Relaxed surfaces of SbSe7Y6Sr2 (Fm-3m)

Miller indices refer to the conventional cell with roughly a = 11.7 Å. A slab's termination, or an adsorbate's site, needn't be the most stable one. Unless it was free, the lattice is the bulk crystal's, which may come from another functional.

A (100) slab (2 Sb, 14 Se, 4 Sr and 12 Y atoms), relaxed in PBEsol with the first 16 atoms held:
32
Lattice="8.2767 0 0 0 8.2767 0 0 0 24.2711" pbc="T T F"
Y 4.138 4.138 10.534
Sr 4.138 0 10.626
Se 2.069 2.069 10.626
Se 6.208 2.069 10.626
Sr 0 4.138 10.626
Se 2.069 6.208 10.626
Se 6.208 6.208 10.626
Y 0 0 10.719
Se 0 0 13.553
Se 4.138 0 13.553
Y 2.004 2.004 13.553
Y 6.273 2.004 13.553
Se 0 4.138 13.553
Sb 4.138 4.138 13.553
Y 2.004 6.273 13.553
Y 6.273 6.273 13.553
Sb 0 0 7.444
Se 4.138 0 7.543
Se 0 4.138 7.543
Se 4.138 4.138 7.541
Y 2.113 2.113 7.905
Y 6.163 2.113 7.905
Y 2.113 6.163 7.905
Y 6.163 6.163 7.905
Y 0 0 16.223
Y 4.138 4.138 16.358
Sr 4.138 0 16.504
Se 2.061 2.061 16.539
Se 6.215 2.061 16.539
Sr 0 4.138 16.504
Se 2.061 6.215 16.539
Se 6.215 6.215 16.539
